Relaxed structures: Fm-3m Cu(100) on R-3m B6P(10-11)

12 cells of Cu(100) on 3 of B6P(10-11), with [011] along [1-10-1]; the film is strained by +3.8% and −2.9% in the plane and −0.6% along its normal. The learned potential PET-MAD placed the film on the substrate, for up to three pairs of terminations. DFT then relaxed up to 6 Å on each side of the interface, with the rest of the substrate held and the rest of the film rigid, and the same atoms of each slab alone.

The interface (B144Cu84P24), relaxed in r2SCAN+rVV10:
252
Lattice="5.2341 0 0 0.2464 14.7149 0 0 0 43.2" pbc="T T F"
P 1.048 4.36 6.538
P 2.875 9.265 6.538
P 4.702 14.17 6.538
B 3.554 2.469 7.327
B 0.147 7.374 7.327
B 1.974 12.279 7.327
B 2.199 1.526 7.384
B 4.026 6.431 7.384
B 0.619 11.336 7.384
B 3.708 0.77 7.735
B 2.019 3.204 7.736
B 0.3 5.675 7.735
B 3.846 8.109 7.736
B 2.127 10.58 7.735
B 0.438 13.014 7.736
B 4.657 2.037 8.609
B 3.535 3.653 8.609
B 1.25 6.941 8.609
B 5.362 8.558 8.609
B 3.077 11.846 8.609
B 1.955 13.463 8.609
B 2.183 0.376 8.682
B 1.116 1.918 8.68
B 4.01 5.281 8.682
B 2.943 6.823 8.68
B 0.602 10.186 8.682
B 4.769 11.728 8.68
B 3.676 0.843 9.514
B 2.073 3.152 9.515
B 0.269 5.748 9.514
B 3.9 8.057 9.515
B 2.096 10.653 9.514
B 0.493 12.962 9.515
B 3.642 2.53 9.978
B 0.235 7.434 9.978
B 2.062 12.339 9.978
B 2.183 1.517 10.163
B 4.01 6.422 10.163
B 0.603 11.327 10.163
P 1.09 4.393 10.568
P 2.917 9.298 10.568
P 4.743 14.203 10.568
P 4.639 3.222 11.455
P 1.231 8.127 11.455
P 3.058 13.032 11.455
B 1.724 1.198 11.826
B 3.551 6.103 11.826
B 5.378 11.008 11.826
B 0.253 0.176 12.034
B 2.08 5.081 12.034
B 3.907 9.986 12.034
B 0.229 1.857 12.502
B 3.647 4.471 12.502
B 2.055 6.762 12.502
B 0.24 9.376 12.502
B 3.882 11.667 12.502
B 2.066 14.281 12.502
B 2.794 0.799 13.314
B 1.724 2.339 13.314
B 4.621 5.704 13.314
B 3.551 7.244 13.314
B 1.214 10.609 13.314
B 5.378 12.149 13.314
B 4.513 0.641 13.436
B 2.176 4.006 13.436
B 1.106 5.546 13.436
B 4.003 8.911 13.436
B 2.933 10.451 13.436
B 0.595 13.816 13.436
B 0.253 1.874 14.247
B 3.671 4.488 14.247
B 2.08 6.779 14.247
B 0.264 9.393 14.247
B 3.907 11.684 14.247
B 2.091 14.298 14.247
B 1.82 1.264 14.715
B 3.647 6.169 14.715
B 0.24 11.074 14.715
B 0.349 0.242 14.923
B 2.176 5.147 14.923
B 4.003 10.052 14.923
P 4.496 3.123 15.295
P 1.088 8.028 15.295
P 2.915 12.933 15.295
P 2.812 1.953 16.193
P 4.639 6.858 16.193
P 1.231 11.763 16.193
B 1.724 4.834 16.564
B 3.551 9.739 16.564
B 5.378 14.644 16.564
B 0.253 3.812 16.772
B 2.08 8.717 16.772
B 3.907 13.622 16.772
B 3.636 0.588 17.24
B 1.82 3.202 17.24
B 0.229 5.493 17.24
B 3.647 8.107 17.24
B 2.055 10.398 17.24
B 0.24 13.012 17.24
B 5.131 1.07 18.052
B 2.794 4.435 18.052
B 1.724 5.975 18.052
B 4.621 9.34 18.052
B 3.551 10.88 18.052
B 1.214 14.245 18.052
B 0.349 2.737 18.174
B 4.513 4.277 18.174
B 2.176 7.642 18.174
B 1.106 9.182 18.174
B 4.003 12.547 18.174
B 2.933 14.087 18.174
B 3.66 0.605 18.985
B 1.845 3.219 18.985
B 0.253 5.51 18.985
B 3.671 8.124 18.985
B 2.08 10.415 18.985
B 0.264 13.029 18.985
B 1.82 4.9 19.453
B 3.647 9.805 19.453
B 5.474 14.71 19.453
B 0.349 3.878 19.661
B 2.176 8.783 19.661
B 4.003 13.688 19.661
P 2.665 1.855 20.013
P 4.497 6.765 20.038
P 1.094 11.661 20.026
P 0.988 0.686 20.92
P 2.802 5.599 20.934
P 4.653 10.486 20.931
B 5.114 3.578 21.311
B 1.726 8.466 21.335
B 3.563 13.364 21.298
B 3.642 2.551 21.478
B 0.243 7.451 21.529
B 2.097 12.331 21.499
B 5.213 1.94 21.944
B 2.069 14.023 21.945
B 3.614 4.23 21.97
B 1.813 6.832 22.003
B 0.235 9.135 22.003
B 3.669 11.735 21.97
B 3.734 1.443 22.833
B 0.919 3.183 22.805
B 5.098 4.699 22.834
B 1.747 9.584 22.836
B 4.636 12.985 22.788
B 3.57 14.495 22.765
B 2.631 3.007 22.855
B 0.319 6.359 22.908
B 4.489 7.924 22.93
B 2.78 8.064 22.861
B 2.206 11.244 22.897
B 1.114 12.808 22.875
B 5.207 1.943 23.674
B 3.604 4.221 23.714
B 3.707 11.763 23.712
B 2.104 14.038 23.674
B 1.807 6.832 23.754
B 0.269 9.154 23.754
B 3.664 13.437 24.215
B 3.647 2.544 24.251
B 5.15 3.598 24.267
B 0.27 7.475 24.343
B 1.805 8.508 24.303
B 2.159 12.382 24.302
P 0.917 0.634 24.717
P 2.602 5.445 24.834
P 4.713 10.547 24.834
Cu 4.906 14.087 25.843
Cu 2.416 1.89 25.863
Cu 4.9 2.057 25.977
Cu 1.019 4.219 26.041
Cu 4.003 6.774 26.028
Cu 3.295 9.213 26.004
Cu 2.447 13.943 25.969
Cu 1.056 11.77 26.066
Cu 1.159 6.792 26.229
Cu 0.907 9.173 26.198
Cu 3.718 4.112 26.332
Cu 3.59 11.87 26.335
Cu 0.925 0.632 27.619
Cu 3.547 0.635 27.703
Cu 2.401 5.5 27.926
Cu 4.909 10.478 27.919
Cu 2.264 2.956 28.041
Cu 5.026 5.494 27.974
Cu 2.381 8.001 27.966
Cu 4.931 7.986 27.969
Cu 2.278 10.481 27.968
Cu 5.029 13.031 28.039
Cu 4.941 2.986 28.117
Cu 2.352 12.998 28.108
Cu 3.611 4.312 29.747
Cu 1.053 6.757 29.724
Cu 3.651 6.758 29.738
Cu 1.019 9.226 29.726
Cu 3.654 9.226 29.738
Cu 3.688 11.67 29.74
Cu 0.967 1.83 29.805
Cu 3.568 1.844 29.821
Cu 1.023 4.309 29.764
Cu 1.043 11.672 29.758
Cu 1.094 14.15 29.804
Cu 3.724 14.137 29.819
Cu 2.218 0.633 31.536
Cu 4.835 0.633 31.536
Cu 2.259 3.086 31.536
Cu 4.876 3.086 31.536
Cu 2.3 5.538 31.536
Cu 4.917 5.538 31.536
Cu 2.341 7.991 31.536
Cu 4.958 7.991 31.536
Cu 2.382 10.443 31.536
Cu 4.999 10.443 31.536
Cu 2.423 12.896 31.536
Cu 5.04 12.896 31.536
Cu 0.93 1.861 33.278
Cu 3.547 1.861 33.278
Cu 0.971 4.313 33.278
Cu 3.588 4.313 33.278
Cu 1.012 6.765 33.278
Cu 3.629 6.765 33.278
Cu 1.053 9.218 33.278
Cu 3.67 9.218 33.278
Cu 1.094 11.67 33.278
Cu 3.711 11.67 33.278
Cu 1.135 14.123 33.278
Cu 3.752 14.123 33.278
Cu 2.217 0.632 35.047
Cu 4.834 0.632 35.047
Cu 2.258 3.085 35.047
Cu 4.875 3.085 35.047
Cu 2.299 5.537 35.047
Cu 4.916 5.537 35.047
Cu 2.34 7.989 35.047
Cu 4.957 7.989 35.047
Cu 2.381 10.442 35.047
Cu 4.998 10.442 35.047
Cu 2.422 12.894 35.047
Cu 5.039 12.894 35.047
Cu 0.929 1.858 36.754
Cu 3.546 1.858 36.754
Cu 0.97 4.311 36.754
Cu 3.587 4.311 36.754
Cu 1.011 6.763 36.754
Cu 3.628 6.763 36.754
Cu 1.052 9.216 36.754
Cu 3.67 9.216 36.754
Cu 1.094 11.668 36.754
Cu 3.711 11.668 36.754
Cu 1.135 14.121 36.754
Cu 3.752 14.121 36.754

The strained slab of Fm-3m Cu(100) alone (Cu84), relaxed in r2SCAN+rVV10:
84
Lattice="5.2341 0 0 0.2464 14.7149 0 0 0 24" pbc="T T F"
Cu 0.931 1.856 6.743
Cu 3.547 1.857 6.743
Cu 0.964 4.309 6.743
Cu 3.581 4.31 6.743
Cu 1.008 6.761 6.742
Cu 3.625 6.762 6.742
Cu 1.054 9.214 6.742
Cu 3.67 9.214 6.742
Cu 1.091 11.666 6.743
Cu 3.708 11.667 6.743
Cu 1.135 14.118 6.742
Cu 3.752 14.12 6.742
Cu 2.218 0.63 8.46
Cu 4.835 0.63 8.459
Cu 2.256 3.083 8.459
Cu 4.873 3.083 8.459
Cu 2.295 5.536 8.459
Cu 4.912 5.536 8.459
Cu 2.339 7.988 8.46
Cu 4.956 7.988 8.459
Cu 2.381 10.44 8.459
Cu 4.997 10.44 8.459
Cu 2.421 12.893 8.46
Cu 5.038 12.893 8.46
Cu 0.928 1.857 10.233
Cu 3.545 1.857 10.232
Cu 0.968 4.309 10.233
Cu 3.585 4.309 10.232
Cu 1.008 6.762 10.233
Cu 3.626 6.762 10.233
Cu 1.052 9.214 10.233
Cu 3.669 9.214 10.233
Cu 1.092 11.667 10.233
Cu 3.709 11.667 10.233
Cu 1.134 14.119 10.233
Cu 3.751 14.12 10.233
Cu 2.216 0.631 12.002
Cu 4.833 0.631 12.002
Cu 2.257 3.083 12.002
Cu 4.874 3.083 12.002
Cu 2.298 5.536 12.002
Cu 4.915 5.536 12.002
Cu 2.339 7.988 12.002
Cu 4.956 7.988 12.002
Cu 2.38 10.441 12.002
Cu 4.997 10.441 12.002
Cu 2.421 12.893 12.002
Cu 5.038 12.893 12.002
Cu 0.928 1.858 13.744
Cu 3.545 1.858 13.744
Cu 0.969 4.31 13.744
Cu 3.586 4.31 13.744
Cu 1.01 6.763 13.744
Cu 3.627 6.763 13.744
Cu 1.052 9.215 13.744
Cu 3.669 9.215 13.744
Cu 1.093 11.668 13.744
Cu 3.71 11.668 13.744
Cu 1.134 14.12 13.744
Cu 3.751 14.12 13.744
Cu 2.215 0.629 15.512
Cu 4.832 0.629 15.512
Cu 2.256 3.082 15.512
Cu 4.873 3.082 15.512
Cu 2.297 5.534 15.512
Cu 4.914 5.534 15.512
Cu 2.338 7.987 15.512
Cu 4.955 7.987 15.512
Cu 2.379 10.439 15.512
Cu 4.996 10.439 15.512
Cu 2.42 12.892 15.512
Cu 5.037 12.892 15.512
Cu 0.927 1.856 17.22
Cu 3.545 1.856 17.22
Cu 0.969 4.308 17.22
Cu 3.586 4.308 17.22
Cu 1.01 6.761 17.22
Cu 3.627 6.761 17.22
Cu 1.051 9.213 17.22
Cu 3.668 9.213 17.22
Cu 1.092 11.665 17.22
Cu 3.709 11.665 17.22
Cu 1.133 14.118 17.22
Cu 3.75 14.118 17.22
